Relaxed structures: F-43m ScAuSn(110) on Pnma Sb2S3(100)

3 cells of ScAuSn(110) on 2 of Sb2S3(100), with [1-1-2] along [010]; the film is strained by +0.4% and −2.8% in the plane and +1.1% along its normal. The learned potential PET-MAD placed the film on the substrate, for up to three pairs of terminations. DFT then relaxed up to 6 Å on each side of the interface, with the rest of the substrate held and the rest of the film rigid, and the same atoms of each slab alone.

The strained slab of F-43m ScAuSn(110) alone (30 Au, 30 Sc and 30 Sn atoms), relaxed in r2SCAN+rVV10:
90
Lattice="7.6777 0 0 0 11.2201 0 0 0 34.56" pbc="T T F"
Sn 1.179 1.243 6.66
Sn 3.738 4.983 6.66
Sn 6.297 8.723 6.66
Au 6.242 0.328 7.016
Sc 6.175 3.132 7.017
Au 1.123 4.068 7.016
Sc 1.056 6.872 7.017
Au 3.683 7.808 7.016
Sc 3.615 10.612 7.017
Au 2.229 0.327 9.219
Sn 4.804 1.296 9.203
Sc 2.205 3.107 9.216
Au 4.788 4.067 9.219
Sn 7.363 5.036 9.203
Sc 4.764 6.847 9.216
Au 7.347 7.807 9.219
Sn 2.244 8.776 9.203
Sc 7.323 10.588 9.216
Au 6.059 0.332 11.513
Sn 0.964 1.278 11.514
Sc 6.041 3.129 11.514
Au 0.941 4.072 11.513
Sn 3.523 5.018 11.514
Sc 0.923 6.869 11.514
Au 3.5 7.812 11.513
Sn 6.082 8.758 11.514
Sc 3.482 10.609 11.514
Au 2.22 0.332 13.82
Sn 4.803 1.278 13.821
Sc 2.202 3.129 13.82
Au 4.78 4.072 13.82
Sn 7.362 5.018 13.821
Sc 4.762 6.869 13.82
Au 7.339 7.812 13.82
Sn 2.243 8.758 13.821
Sc 7.321 10.609 13.82
Au 6.059 0.332 16.126
Sn 0.964 1.278 16.127
Sc 6.041 3.129 16.127
Au 0.941 4.072 16.126
Sn 3.523 5.018 16.127
Sc 0.923 6.869 16.127
Au 3.5 7.812 16.126
Sn 6.082 8.758 16.127
Sc 3.482 10.609 16.127
Au 2.22 0.332 18.433
Sn 4.803 1.278 18.434
Sc 2.202 3.129 18.433
Au 4.78 4.072 18.433
Sn 7.362 5.018 18.434
Sc 4.762 6.869 18.433
Au 7.339 7.812 18.433
Sn 2.243 8.758 18.434
Sc 7.321 10.609 18.433
Au 6.059 0.332 20.739
Sn 0.964 1.278 20.74
Sc 6.041 3.129 20.74
Au 0.941 4.072 20.739
Sn 3.523 5.018 20.74
Sc 0.923 6.869 20.74
Au 3.5 7.812 20.739
Sn 6.082 8.758 20.74
Sc 3.482 10.609 20.74
Au 2.22 0.332 23.046
Sn 4.803 1.278 23.047
Sc 2.202 3.129 23.047
Au 4.78 4.072 23.046
Sn 7.362 5.018 23.047
Sc 4.762 6.869 23.047
Au 7.339 7.812 23.046
Sn 2.243 8.758 23.047
Sc 7.321 10.609 23.047
Au 6.032 0.356 25.347
Au 0.914 4.096 25.347
Au 3.473 7.836 25.347
Sn 0.954 1.297 25.356
Sc 6.04 3.119 25.364
Sn 3.514 5.037 25.356
Sc 0.922 6.859 25.364
Sn 6.073 8.777 25.356
Sc 3.481 10.6 25.364
Sc 2.283 3.111 27.547
Sc 4.842 6.851 27.547
Sc 7.401 10.591 27.547
Au 2.361 0.283 27.611
Au 4.921 4.023 27.611
Au 7.48 7.763 27.611
Sn 4.956 1.237 27.91
Sn 7.515 4.977 27.91
Sn 2.397 8.717 27.91
